Relaxed crystal structures

LiAlSiS4 (I-4), relaxed in r2SCAN:
{"group": "I-4", "cell": {"a": 4.996, "c": 11.629}, "sites": [["Al", "2a", 0, 0, 0], ["Si", "2b", 0, 0, 0.5], ["Li", "2c", 0, 0.5, 0.25], ["S", "8g", 0.2708, 0.2536, 0.1141]]}

LiAlSiS4 (I-4), relaxed in PBEsol:
{"group": "I-4", "cell": {"a": 4.968, "c": 11.514}, "sites": [["Al", "2a", 0, 0, 0], ["Si", "2b", 0, 0, 0.5], ["Li", "2c", 0, 0.5, 0.25], ["S", "8g", 0.274, 0.2506, 0.1165]]}

KAlSiS4 (I-4), relaxed in r2SCAN:
{"group": "I-4", "cell": {"a": 6.5, "c": 8.239}, "sites": [["K", "2a", 0, 0, 0], ["Si", "2b", 0, 0, 0.5], ["Al", "2c", 0, 0.5, 0.25], ["S", "8g", 0.2213, 0.1624, 0.6426]]}

CaAl2S4 (I-4), relaxed in PBEsol:
{"group": "I-4", "cell": {"a": 6.279, "c": 7.816}, "sites": [["Ca", "2a", 0, 0, 0], ["Al", "2b", 0, 0, 0.5], ["Al", "2c", 0, 0.5, 0.25], ["S", "8g", 0.2257, 0.2011, 0.6551]]}

NaAlSiS4 (I-4), relaxed in PBEsol:
{"group": "I-4", "cell": {"a": 6.091, "c": 8.336}, "sites": [["Na", "2a", 0, 0, 0], ["Si", "2b", 0, 0, 0.5], ["Al", "2c", 0, 0.5, 0.25], ["S", "8g", 0.2194, 0.1939, 0.6411]]}
